Relaxed structures from a DFT study of Co at the coincidence interface of Ru(0001) with N-terminated WC-type TaN(0001)

They can include metastable forms and reference structures, such as a clean host or a free molecule. Learned potentials proposed many of the starting structures, and made any amorphous part.

A slab (CoN52Ru95Ta39, net moment 2 μB), relaxed in r2SCAN with the first 42 atoms held:
187
Lattice="10.8172 0 0 -5.4086 9.368 0 0 0 33.39" pbc="T T F"
Ta 4.583 0.255 13.347
Ta -0.413 1.661 13.347
Ta 8.302 3.828 13.335
Ta 3.303 5.285 13.347
Ta 6.23 6.021 13.335
Ta -1.652 6.719 13.335
Ta 7.492 0.954 13.354
Ta 2.491 2.4 13.387
Ta 5.381 3.136 13.359
Ta 0.409 4.535 13.359
Ta 1.243 7.454 13.354
Ta 4.147 8.16 13.354
Ta -3.725 8.898 13.359
N -2.918 5.523 14.436
N 7.064 2.662 14.49
N -0.89 3.343 14.483
N 4.998 4.857 14.483
N -0.022 6.229 14.49
N 5.84 7.677 14.49
N -2.044 8.369 14.483
N 9.161 0.468 14.593
N 1.214 1.15 14.598
N 4.213 1.919 14.598
N 2.047 4.132 14.598
N 2.891 6.958 14.593
N 0.83 9.143 14.593
Ru 2.39 0.808 16.337
Ru 5.179 0.779 16.27
Ru 7.926 0.835 16.33
Ru -0.256 0.883 16.27
Ru 3.921 3.108 16.337
Ru 1.163 3.284 16.337
Ru 2.551 5.538 16.27
Ru 3.827 7.844 16.33
Ru 1.129 7.889 16.33
Ru 6.608 3.131 16.376
Ru -1.511 3.24 16.385
Ru 5.219 5.446 16.385
Ru -2.918 5.523 16.42
Ru -0.2 5.601 16.376
Ru -4.344 7.837 16.376
Ru -1.644 7.882 16.385
N 9.145 0.488 6.51
N 1.241 1.208 6.515
N 4.154 1.928 6.515
N 7.064 2.649 6.506
N -0.841 3.37 6.507
N 2.074 4.09 6.515
N 4.987 4.812 6.507
N -2.919 5.531 6.499
N -0.006 6.25 6.507
N 2.907 6.972 6.51
N 5.818 7.695 6.507
N -2.087 8.412 6.507
N 0.825 9.133 6.51
Ta 4.567 0.24 7.512
Ta 7.479 0.962 7.509
Ta -0.422 1.685 7.511
Ta 2.49 2.402 7.522
Ta 5.399 3.124 7.512
Ta 8.312 3.844 7.501
Ta 0.411 4.561 7.512
Ta 3.324 5.283 7.512
Ta 6.235 6.008 7.501
Ta -1.67 6.725 7.501
Ta 1.243 7.444 7.509
Ta 4.155 8.17 7.509
Ta -3.749 8.891 7.511
N 9.148 0.476 9.092
N 1.248 1.2 9.099
N 4.151 1.922 9.1
N 7.063 2.636 9.089
N -0.833 3.355 9.09
N 2.074 4.076 9.1
N 4.981 4.8 9.09
N -2.918 5.522 9.081
N 0 6.241 9.089
N 2.905 6.964 9.092
N 5.819 7.689 9.089
N -2.083 8.41 9.09
N 0.828 9.126 9.092
Ta 4.573 0.242 10.469
Ta 7.484 0.959 10.467
Ta -0.419 1.676 10.469
Ta 2.491 2.4 10.486
Ta 5.4 3.123 10.469
Ta 8.315 3.838 10.456
Ta 0.411 4.558 10.469
Ta 3.319 5.282 10.469
Ta 6.233 6.005 10.456
Ta -1.667 6.724 10.456
Ta 1.242 7.445 10.467
Ta 4.155 8.164 10.467
Ta -3.746 8.887 10.469
N -2.918 5.522 11.846
N 9.152 0.469 11.89
N 1.253 1.197 11.896
N 4.152 1.93 11.896
N 7.067 2.638 11.869
N -0.836 3.344 11.866
N 2.067 4.074 11.896
N 4.972 4.809 11.866
N -0.003 6.244 11.869
N 2.897 6.965 11.89
N 5.817 7.686 11.869
N -2.072 8.415 11.866
N 0.832 9.134 11.89
Ru 1.137 1.634 18.401
Ru 3.83 1.61 18.401
Ru 6.528 1.604 18.411
Ru 9.247 1.621 18.406
Ru -0.201 3.959 18.438
Ru 2.503 3.955 18.409
Ru 5.185 3.954 18.438
Ru 1.161 6.295 18.41
Ru 3.847 6.306 18.404
Ru -0.213 8.642 18.405
Ru 2.49 8.646 18.39
Ru -2.921 8.66 18.44
Ru 5.191 8.67 18.41
Ru 7.892 3.961 18.451
Ru -1.561 6.298 18.453
Ru 6.548 6.31 18.453
Ru -0.216 0.848 20.541
Ru 5.188 0.831 20.541
Ru 7.897 0.84 20.53
Ru 2.5 5.519 20.54
Ru 1.138 7.862 20.529
Ru 3.846 7.867 20.53
Ru 2.482 0.842 20.571
Ru -1.567 3.186 20.557
Ru 1.145 3.185 20.564
Ru 3.844 3.171 20.564
Ru 6.551 3.175 20.558
Ru -2.918 5.522 20.572
Ru -0.21 5.528 20.565
Ru 5.2 5.52 20.564
Ru -4.277 7.865 20.559
Ru -1.57 7.861 20.558
Ru 1.134 1.619 22.709
Ru 3.845 1.62 22.709
Ru 6.545 1.618 22.71
Ru 9.251 1.617 22.706
Ru -0.214 3.96 22.703
Ru 2.489 3.963 22.711
Ru 5.194 3.96 22.703
Ru 7.898 3.959 22.708
Ru -1.563 6.304 22.712
Ru 1.141 6.309 22.703
Ru 3.838 6.308 22.699
Ru 6.544 6.306 22.711
Ru -2.919 8.649 22.707
Ru -0.21 8.648 22.701
Ru 2.489 8.644 22.696
Ru 5.19 8.647 22.704
Ru -0.218 0.836 24.841
Ru 2.488 0.842 24.836
Ru 5.194 0.837 24.841
Ru 7.897 0.837 24.832
Ru -1.57 3.181 24.844
Ru 1.149 3.187 24.824
Ru 3.829 3.187 24.822
Ru 6.547 3.181 24.844
Ru -2.921 5.524 24.84
Ru -0.213 5.522 24.835
Ru 2.488 5.512 24.818
Ru 5.189 5.521 24.834
Ru -4.272 7.866 24.838
Ru -1.568 7.866 24.837
Ru 1.135 7.869 24.841
Ru 3.841 7.867 24.841
Ru 1.135 1.63 26.878
Ru 3.842 1.631 26.878
Ru 6.553 1.616 26.885
Ru 9.243 1.615 26.886
Ru -0.206 3.955 26.874
Co 2.489 3.964 26.857
Ru 5.187 3.953 26.874
Ru 7.898 3.961 26.88
Ru -1.575 6.31 26.882
Ru 1.148 6.305 26.875
Ru 3.83 6.303 26.874
Ru 6.552 6.309 26.883
Ru -2.922 8.638 26.884
Ru -0.215 8.647 26.882
Ru 5.193 8.646 26.881
Ru 2.49 8.653 26.883

A slab (CoN52Ru95Ta39, net moment 2.8 μB), relaxed in r2SCAN with the first 42 atoms held:
187
Lattice="10.8172 0 0 -5.4086 9.368 0 0 0 33.39" pbc="T T F"
Ta 4.583 0.255 13.347
Ta -0.413 1.661 13.347
Ta 8.302 3.828 13.335
Ta 3.303 5.285 13.347
Ta 6.23 6.021 13.335
Ta -1.652 6.719 13.335
Ta 7.492 0.954 13.354
Ta 2.491 2.4 13.387
Ta 5.381 3.136 13.359
Ta 0.409 4.535 13.359
Ta 1.243 7.454 13.354
Ta 4.147 8.16 13.354
Ta -3.725 8.898 13.359
N -2.918 5.523 14.436
N 7.064 2.662 14.49
N -0.89 3.343 14.483
N 4.998 4.857 14.483
N -0.022 6.229 14.49
N 5.84 7.677 14.49
N -2.044 8.369 14.483
N 9.161 0.468 14.593
N 1.214 1.15 14.598
N 4.213 1.919 14.598
N 2.047 4.132 14.598
N 2.891 6.958 14.593
N 0.83 9.143 14.593
Ru 2.39 0.808 16.337
Ru 5.179 0.779 16.27
Ru 7.926 0.835 16.33
Ru -0.256 0.883 16.27
Ru 3.921 3.108 16.337
Ru 1.163 3.284 16.337
Ru 2.551 5.538 16.27
Ru 3.827 7.844 16.33
Ru 1.129 7.889 16.33
Ru 6.608 3.131 16.376
Ru -1.511 3.24 16.385
Ru 5.219 5.446 16.385
Ru -2.918 5.523 16.42
Ru -0.2 5.601 16.376
Ru -4.344 7.837 16.376
Ru -1.644 7.882 16.385
N 9.145 0.488 6.51
N 1.241 1.208 6.515
N 4.154 1.928 6.515
N 7.064 2.649 6.506
N -0.841 3.37 6.507
N 2.074 4.09 6.515
N 4.987 4.812 6.507
N -2.919 5.531 6.499
N -0.006 6.25 6.507
N 2.907 6.973 6.51
N 5.818 7.695 6.507
N -2.087 8.412 6.507
N 0.825 9.133 6.511
Ta 4.567 0.24 7.512
Ta 7.479 0.962 7.509
Ta -0.422 1.685 7.511
Ta 2.49 2.402 7.522
Ta 5.399 3.124 7.512
Ta 8.312 3.844 7.501
Ta 0.411 4.561 7.512
Ta 3.324 5.283 7.512
Ta 6.235 6.008 7.501
Ta -1.67 6.725 7.501
Ta 1.243 7.444 7.509
Ta 4.155 8.17 7.509
Ta -3.749 8.891 7.512
N 9.148 0.476 9.092
N 1.248 1.2 9.099
N 4.151 1.922 9.1
N 7.063 2.636 9.089
N -0.834 3.355 9.09
N 2.074 4.076 9.1
N 4.981 4.8 9.09
N -2.918 5.522 9.081
N 0 6.241 9.089
N 2.905 6.964 9.092
N 5.819 7.689 9.089
N -2.083 8.41 9.09
N 0.828 9.126 9.092
Ta 4.573 0.242 10.469
Ta 7.484 0.959 10.468
Ta -0.419 1.676 10.469
Ta 2.491 2.4 10.486
Ta 5.4 3.123 10.469
Ta 8.315 3.838 10.456
Ta 0.411 4.558 10.469
Ta 3.319 5.282 10.469
Ta 6.233 6.005 10.456
Ta -1.667 6.724 10.456
Ta 1.242 7.445 10.468
Ta 4.155 8.164 10.467
Ta -3.746 8.887 10.469
N -2.918 5.523 11.846
N 9.152 0.469 11.89
N 1.253 1.196 11.896
N 4.152 1.93 11.896
N 7.067 2.638 11.869
N -0.836 3.344 11.866
N 2.067 4.074 11.896
N 4.972 4.809 11.866
N -0.003 6.244 11.869
N 2.897 6.965 11.89
N 5.817 7.686 11.869
N -2.072 8.415 11.866
N 0.832 9.134 11.89
Ru 1.138 1.635 18.407
Ru 3.831 1.612 18.404
Ru 6.527 1.605 18.415
Ru 9.247 1.62 18.406
Ru -0.2 3.958 18.439
Ru 2.506 3.954 18.404
Ru 5.184 3.953 18.44
Ru 1.162 6.295 18.411
Ru 3.846 6.306 18.409
Ru -0.213 8.642 18.405
Ru 2.491 8.646 18.39
Ru -2.921 8.659 18.438
Ru 5.191 8.671 18.41
Ru 7.893 3.96 18.451
Ru -1.561 6.298 18.452
Ru 6.549 6.31 18.451
Ru -0.215 0.849 20.541
Ru 5.185 0.83 20.542
Ru 7.896 0.84 20.529
Ru 2.498 5.517 20.542
Ru 1.139 7.861 20.528
Ru 3.846 7.866 20.529
Ru 2.485 0.84 20.566
Ru -1.566 3.186 20.556
Ru 1.147 3.188 20.566
Ru 3.844 3.171 20.574
Ru 6.551 3.177 20.559
Ru -2.918 5.523 20.571
Ru -0.21 5.527 20.557
Ru 5.202 5.519 20.559
Ru -4.276 7.864 20.557
Ru -1.57 7.861 20.556
Ru 1.136 1.619 22.709
Ru 3.841 1.632 22.707
Ru 6.547 1.617 22.704
Ru 9.249 1.616 22.699
Ru -0.214 3.962 22.704
Ru 2.502 3.956 22.707
Ru 5.182 3.955 22.699
Ru 7.898 3.961 22.709
Ru -1.564 6.305 22.709
Ru 1.138 6.307 22.705
Ru 3.839 6.306 22.7
Ru 6.546 6.305 22.709
Ru -2.918 8.646 22.705
Ru -0.211 8.646 22.702
Ru 2.49 8.646 22.689
Ru 5.191 8.647 22.702
Ru -0.216 0.839 24.83
Ru 2.492 0.849 24.834
Ru 5.189 0.849 24.829
Ru 7.896 0.838 24.83
Ru -1.567 3.18 24.837
Ru 1.147 3.179 24.834
Co 3.84 3.18 24.82
Ru 6.533 3.178 24.832
Ru -2.919 5.524 24.841
Ru -0.216 5.524 24.839
Ru 2.495 5.516 24.828
Ru 5.183 5.513 24.831
Ru -4.274 7.867 24.839
Ru -1.568 7.864 24.838
Ru 1.138 7.867 24.834
Ru 3.839 7.864 24.83
Ru 1.132 1.617 26.87
Ru 3.841 1.639 26.864
Ru 6.553 1.615 26.867
Ru 9.251 1.611 26.881
Ru -0.209 3.962 26.878
Ru 2.506 3.951 26.862
Ru 5.178 3.951 26.86
Ru 7.895 3.96 26.876
Ru -1.566 6.305 26.883
Ru 1.141 6.305 26.878
Ru 3.84 6.312 26.867
Ru 6.542 6.301 26.876
Ru -0.216 8.65 26.878
Ru 2.496 8.649 26.878
Ru 5.184 8.649 26.881
Ru -2.919 8.651 26.879
